Relaxed structures from a DFT study of SiHCl2 adsorbed on Si-terminated NbSi2(10-12)

They can include metastable forms and reference structures, such as a clean host or a free molecule. Learned potentials proposed many of the starting structures, and made any amorphous part.

A slab (Cl2HNb27Si61), relaxed in rev-vdW-DF2 with the first 45 atoms held:
91
Lattice="14.3393 0 0 -4.658 10.7008 0 0 0 25" pbc="T T F"
Si 10.837 1.617 6
Si 6.56 2.243 6.037
Si -0.275 5.184 6
Si 9.787 5.81 6.037
Si 2.952 8.751 6
Si -1.325 9.377 6.037
Si 13.782 0.504 6.487
Si 2.67 4.071 6.487
Si 5.897 7.638 6.487
Nb 8.364 0.541 6.881
Si 4.105 1.081 6.863
Nb 11.592 4.108 6.881
Si 7.332 4.648 6.863
Nb 0.479 7.674 6.881
Si 10.559 8.215 6.863
Nb 0.284 2.986 7.313
Nb 3.511 6.553 7.313
Nb 6.738 10.12 7.313
Nb 1.702 0.082 7.744
Nb 4.929 3.648 7.744
Nb 8.156 7.215 7.744
Si 9.119 3.031 7.763
Si -1.993 6.598 7.763
Si 1.234 10.165 7.763
Si 12.238 1.901 8.138
Si 1.126 5.468 8.138
Si 4.353 9.035 8.138
Si 6.803 2.023 8.588
Si 2.526 2.649 8.626
Si 10.03 5.59 8.588
Si 5.753 6.216 8.626
Si -1.082 9.157 8.588
Si 8.981 9.783 8.626
Si 9.748 0.911 9.076
Si -1.364 4.478 9.076
Si 1.863 8.045 9.076
Nb 4.331 0.947 9.47
Si 0.071 1.487 9.451
Nb 7.558 4.514 9.47
Si 3.298 5.054 9.451
Nb 10.785 8.081 9.47
Si 6.525 8.621 9.451
Nb 10.589 3.393 9.901
Nb -0.523 6.96 9.901
Nb 2.704 10.526 9.901
Nb 12.008 0.489 10.307
Si 5.104 3.433 10.346
Nb 0.888 4.066 10.306
Si 8.312 6.992 10.325
Nb 4.122 7.624 10.311
Si -2.806 10.55 10.322
Si 8.208 2.312 10.735
Si 11.444 5.873 10.704
Si 0.333 9.437 10.715
Si 2.699 2.412 11.178
Si 12.842 3.066 11.173
Si 5.948 5.971 11.249
Si 1.717 6.637 11.185
Si 4.963 10.179 11.158
Si 9.182 9.56 11.257
Si 5.697 1.335 11.693
Si 8.924 4.891 11.711
Si -2.186 8.455 11.716
Nb 0.307 1.377 12.037
Nb 3.517 4.955 12.031
Nb 6.763 8.511 12.041
Si 10.488 1.865 12.175
Si -0.649 5.463 12.211
Si 2.608 8.999 12.212
Nb 3.341 0.21 12.405
Nb 9.807 7.33 12.418
Nb 6.584 3.751 12.534
Si 12.277 0.237 12.947
Nb 7.944 0.894 12.895
Si 1.161 3.777 12.944
Nb 11.207 4.455 12.852
Nb 0.073 7.996 12.867
Si 4.399 7.339 12.958
Si 4.046 2.671 13.157
Si 7.413 6.237 13.197
Si -3.688 9.77 13.214
Si 1.015 10.349 13.516
Si 12.841 2.625 13.576
Si 9.049 3.265 13.571
Si 1.66 6.131 13.585
Si -2.196 6.86 13.607
Si 4.939 9.749 13.562
H 6.347 3.657 14.482
Si 6.842 2.167 14.899
Cl 5.105 1.715 16.049
Cl 8.114 2.74 16.488

A slab (Cl2HNb27Si61), relaxed in rev-vdW-DF2 with the first 45 atoms held:
91
Lattice="14.3393 0 0 -4.658 10.7008 0 0 0 25" pbc="T T F"
Si 10.837 1.617 6
Si 6.56 2.243 6.037
Si -0.275 5.184 6
Si 9.787 5.81 6.037
Si 2.952 8.751 6
Si -1.325 9.377 6.037
Si 13.782 0.504 6.487
Si 2.67 4.071 6.487
Si 5.897 7.638 6.487
Nb 8.364 0.541 6.881
Si 4.105 1.081 6.863
Nb 11.592 4.108 6.881
Si 7.332 4.648 6.863
Nb 0.479 7.674 6.881
Si 10.559 8.215 6.863
Nb 0.284 2.986 7.313
Nb 3.511 6.553 7.313
Nb 6.738 10.12 7.313
Nb 1.702 0.082 7.744
Nb 4.929 3.648 7.744
Nb 8.156 7.215 7.744
Si 9.119 3.031 7.763
Si -1.993 6.598 7.763
Si 1.234 10.165 7.763
Si 12.238 1.901 8.138
Si 1.126 5.468 8.138
Si 4.353 9.035 8.138
Si 6.803 2.023 8.588
Si 2.526 2.649 8.626
Si 10.03 5.59 8.588
Si 5.753 6.216 8.626
Si -1.082 9.157 8.588
Si 8.981 9.783 8.626
Si 9.748 0.911 9.076
Si -1.364 4.478 9.076
Si 1.863 8.045 9.076
Nb 4.331 0.947 9.47
Si 0.071 1.487 9.451
Nb 7.558 4.514 9.47
Si 3.298 5.054 9.451
Nb 10.785 8.081 9.47
Si 6.525 8.621 9.451
Nb 10.589 3.393 9.901
Nb -0.523 6.96 9.901
Nb 2.704 10.526 9.901
Nb 12.003 0.494 10.307
Si 5.088 3.425 10.319
Nb 0.891 4.062 10.313
Si 8.313 6.999 10.319
Nb 4.123 7.631 10.314
Si -2.807 10.554 10.314
Si 8.222 2.308 10.727
Si 11.445 5.872 10.709
Si 0.335 9.421 10.704
Si 2.721 2.435 11.231
Si 12.837 3.064 11.177
Si 1.725 6.635 11.186
Si 4.949 10.206 11.162
Si 5.949 6.007 11.259
Si 9.18 9.568 11.258
Si 5.737 1.322 11.733
Si 8.944 4.909 11.684
Si -2.181 8.461 11.71
Nb 0.314 1.382 12.035
Nb 3.54 4.955 12.033
Nb 6.765 8.513 12.029
Si 10.459 1.908 12.21
Si -0.658 5.45 12.207
Si 2.557 9.051 12.226
Nb 3.334 0.219 12.395
Nb 6.579 3.785 12.403
Nb 9.81 7.342 12.403
Nb 0.07 7.986 12.847
Si 12.268 0.236 12.936
Nb 8.013 0.903 12.918
Nb 11.19 4.445 12.862
Si 1.164 3.768 12.956
Si 4.351 7.352 12.961
Si 4.165 2.666 13.188
Si 7.442 6.208 13.198
Si -3.672 9.777 13.203
Si 4.955 9.692 13.531
Si 12.816 2.603 13.576
Si 8.918 3.37 13.598
Si 1.648 6.106 13.577
Si -2.203 6.853 13.594
Si 0.904 10.345 13.607
H 8.136 1.215 14.876
Si 6.8 0.506 15.371
Cl 5.959 2.005 16.505
Cl 2.848 9.74 16.636

A slab (Cl2HNb27Si61), relaxed in rev-vdW-DF2 with the first 45 atoms held:
91
Lattice="14.3393 0 0 -4.658 10.7008 0 0 0 25" pbc="T T F"
Si 10.837 1.617 6
Si 6.56 2.243 6.037
Si -0.275 5.184 6
Si 9.787 5.81 6.037
Si 2.952 8.751 6
Si -1.325 9.377 6.037
Si 13.782 0.504 6.487
Si 2.67 4.071 6.487
Si 5.897 7.638 6.487
Nb 8.364 0.541 6.881
Si 4.105 1.081 6.863
Nb 11.592 4.108 6.881
Si 7.332 4.648 6.863
Nb 0.479 7.674 6.881
Si 10.559 8.215 6.863
Nb 0.284 2.986 7.313
Nb 3.511 6.553 7.313
Nb 6.738 10.12 7.313
Nb 1.702 0.082 7.744
Nb 4.929 3.648 7.744
Nb 8.156 7.215 7.744
Si 9.119 3.031 7.763
Si -1.993 6.598 7.763
Si 1.234 10.165 7.763
Si 12.238 1.901 8.138
Si 1.126 5.468 8.138
Si 4.353 9.035 8.138
Si 6.803 2.023 8.588
Si 2.526 2.649 8.626
Si 10.03 5.59 8.588
Si 5.753 6.216 8.626
Si -1.082 9.157 8.588
Si 8.981 9.783 8.626
Si 9.748 0.911 9.076
Si -1.364 4.478 9.076
Si 1.863 8.045 9.076
Nb 4.331 0.947 9.47
Si 0.071 1.487 9.451
Nb 7.558 4.514 9.47
Si 3.298 5.054 9.451
Nb 10.785 8.081 9.47
Si 6.525 8.621 9.451
Nb 10.589 3.393 9.901
Nb -0.523 6.96 9.901
Nb 2.704 10.526 9.901
Nb 12.005 0.493 10.308
Si 5.093 3.433 10.35
Nb 0.883 4.062 10.303
Si 8.315 6.989 10.327
Nb 4.123 7.633 10.301
Si -2.809 10.551 10.317
Si 8.221 2.298 10.717
Si 11.455 5.867 10.708
Si 0.338 9.429 10.707
Si 2.682 2.409 11.198
Si 12.833 3.063 11.18
Si 5.953 5.993 11.221
Si 1.732 6.625 11.185
Si 4.94 10.202 11.179
Si 9.177 9.559 11.258
Si 5.741 1.298 11.687
Si 8.956 4.849 11.694
Si -2.167 8.445 11.703
Nb 0.302 1.372 12.037
Nb 6.75 8.527 12.03
Nb 3.556 4.947 12.124
Si 10.468 1.889 12.219
Si -0.647 5.465 12.213
Si 2.561 9.043 12.22
Nb 3.352 0.176 12.395
Nb 9.833 7.331 12.405
Nb 6.563 3.787 12.496
Si 12.27 0.232 12.947
Nb 7.965 0.887 12.875
Si 1.133 3.791 12.937
Nb 11.196 4.449 12.869
Si 4.342 7.461 12.9
Nb 0.086 8.011 12.866
Si 4.121 2.526 13.127
Si 7.512 6.271 13.109
Si -3.676 9.757 13.204
Si 12.811 2.603 13.578
Si 8.946 3.285 13.612
Si 1.697 6.165 13.604
Si -2.182 6.855 13.607
Si 4.964 9.786 13.592
Si 1.027 10.423 13.614
H 6.205 3.901 14.406
Si 4.825 4.765 14.426
Cl 5.493 6.305 15.732
Cl 3.897 3.539 15.914

A slab (Cl2HNb27Si61), relaxed in rev-vdW-DF2 with the first 45 atoms held:
91
Lattice="14.3393 0 0 -4.658 10.7008 0 0 0 25" pbc="T T F"
Si 10.837 1.617 6
Si 6.56 2.243 6.037
Si -0.275 5.184 6
Si 9.787 5.81 6.037
Si 2.952 8.751 6
Si -1.325 9.377 6.037
Si 13.782 0.504 6.487
Si 2.67 4.071 6.487
Si 5.897 7.638 6.487
Nb 8.364 0.541 6.881
Si 4.105 1.081 6.863
Nb 11.592 4.108 6.881
Si 7.332 4.648 6.863
Nb 0.479 7.674 6.881
Si 10.559 8.215 6.863
Nb 0.284 2.986 7.313
Nb 3.511 6.553 7.313
Nb 6.738 10.12 7.313
Nb 1.702 0.082 7.744
Nb 4.929 3.648 7.744
Nb 8.156 7.215 7.744
Si 9.119 3.031 7.763
Si -1.993 6.598 7.763
Si 1.234 10.165 7.763
Si 12.238 1.901 8.138
Si 1.126 5.468 8.138
Si 4.353 9.035 8.138
Si 6.803 2.023 8.588
Si 2.526 2.649 8.626
Si 10.03 5.59 8.588
Si 5.753 6.216 8.626
Si -1.082 9.157 8.588
Si 8.981 9.783 8.626
Si 9.748 0.911 9.076
Si -1.364 4.478 9.076
Si 1.863 8.045 9.076
Nb 4.331 0.947 9.47
Si 0.071 1.487 9.451
Nb 7.558 4.514 9.47
Si 3.298 5.054 9.451
Nb 10.785 8.081 9.47
Si 6.525 8.621 9.451
Nb 10.589 3.393 9.901
Nb -0.523 6.96 9.901
Nb 2.704 10.526 9.901
Nb 12.005 0.489 10.305
Si 5.091 3.429 10.341
Nb 0.891 4.062 10.307
Si 8.324 7.006 10.318
Nb 4.128 7.62 10.303
Si -2.802 10.559 10.321
Si 8.216 2.309 10.721
Si 11.447 5.869 10.709
Si 0.336 9.436 10.709
Si 2.718 2.419 11.214
Si 12.837 3.07 11.175
Si 1.717 6.638 11.182
Si 4.942 10.205 11.179
Si 5.953 5.979 11.306
Si 9.18 9.565 11.253
Si 5.703 1.327 11.716
Si -2.171 8.464 11.708
Si 8.9 4.891 11.761
Nb 0.31 1.384 12.034
Nb 3.517 4.95 12.031
Nb 6.749 8.538 12.024
Si 10.492 1.873 12.18
Si -0.644 5.464 12.214
Si 2.567 9.031 12.203
Nb 3.355 0.202 12.407
Nb 9.832 7.338 12.399
Nb 6.568 3.743 12.492
Si 12.284 0.221 12.949
Nb 7.967 0.868 12.866
Si 1.155 3.797 12.947
Nb 11.19 4.45 12.858
Si 4.352 7.364 12.932
Nb 0.082 8.022 12.867
Si 4.111 2.63 13.197
Si 7.463 6.349 13.238
Si -3.689 9.769 13.208
Si 12.819 2.606 13.572
Si 8.992 3.202 13.58
Si 1.692 6.167 13.582
Si -2.188 6.854 13.591
Si 4.925 9.731 13.58
Si 1.036 10.422 13.604
H 6.159 3.625 14.464
Si 6.645 5.048 14.985
Cl 4.964 5.704 16.004
Cl 8.012 4.579 16.465

A slab (Cl2HNb27Si61), relaxed in rev-vdW-DF2 with the first 45 atoms held:
91
Lattice="14.3393 0 0 -4.658 10.7008 0 0 0 25" pbc="T T F"
Si 10.837 1.617 6
Si 6.56 2.243 6.037
Si -0.275 5.184 6
Si 9.787 5.81 6.037
Si 2.952 8.751 6
Si -1.325 9.377 6.037
Si 13.782 0.504 6.487
Si 2.67 4.071 6.487
Si 5.897 7.638 6.487
Nb 8.364 0.541 6.881
Si 4.105 1.081 6.863
Nb 11.592 4.108 6.881
Si 7.332 4.648 6.863
Nb 0.479 7.674 6.881
Si 10.559 8.215 6.863
Nb 0.284 2.986 7.313
Nb 3.511 6.553 7.313
Nb 6.738 10.12 7.313
Nb 1.702 0.082 7.744
Nb 4.929 3.648 7.744
Nb 8.156 7.215 7.744
Si 9.119 3.031 7.763
Si -1.993 6.598 7.763
Si 1.234 10.165 7.763
Si 12.238 1.901 8.138
Si 1.126 5.468 8.138
Si 4.353 9.035 8.138
Si 6.803 2.023 8.588
Si 2.526 2.649 8.626
Si 10.03 5.59 8.588
Si 5.753 6.216 8.626
Si -1.082 9.157 8.588
Si 8.981 9.783 8.626
Si 9.748 0.911 9.076
Si -1.364 4.478 9.076
Si 1.863 8.045 9.076
Nb 4.331 0.947 9.47
Si 0.071 1.487 9.451
Nb 7.558 4.514 9.47
Si 3.298 5.054 9.451
Nb 10.785 8.081 9.47
Si 6.525 8.621 9.451
Nb 10.589 3.393 9.901
Nb -0.523 6.96 9.901
Nb 2.704 10.526 9.901
Nb 12.009 0.482 10.307
Si 5.085 3.425 10.329
Nb 0.89 4.062 10.301
Si 8.31 6.998 10.32
Nb 4.123 7.633 10.315
Si -2.802 10.553 10.319
Si 8.207 2.283 10.743
Si 11.454 5.877 10.699
Si 0.33 9.444 10.708
Si 2.716 2.414 11.191
Si 12.849 3.064 11.17
Si 5.954 5.985 11.235
Si 1.724 6.634 11.178
Si 4.945 10.213 11.19
Si 9.188 9.562 11.251
Si 5.7 1.344 11.732
Si 8.934 4.91 11.707
Si -2.182 8.463 11.71
Nb 0.316 1.378 12.035
Nb 3.523 4.945 12.031
Nb 6.764 8.519 12.036
Si 10.521 1.853 12.191
Si -0.63 5.459 12.204
Si 2.598 9.003 12.198
Nb 3.352 0.208 12.412
Nb 9.813 7.337 12.415
Nb 6.564 3.785 12.476
Nb 11.239 4.474 12.833
Si 1.176 3.772 12.937
Nb 0.077 7.998 12.853
Si 12.311 0.218 12.953
Nb 7.963 0.882 12.952
Si 4.394 7.317 12.96
Si 4.041 2.649 13.206
Si 7.413 6.253 13.193
Si -3.694 9.769 13.222
Si 9.068 3.299 13.526
Si 1.011 10.335 13.519
Si 12.841 2.615 13.568
Si 1.657 6.131 13.575
Si -2.182 6.852 13.591
Si 4.916 9.678 13.567
H 5.952 3.353 14.3
Si 7.375 3.542 15.025
Cl 7.461 1.458 15.64
Cl 6.949 4.616 16.73
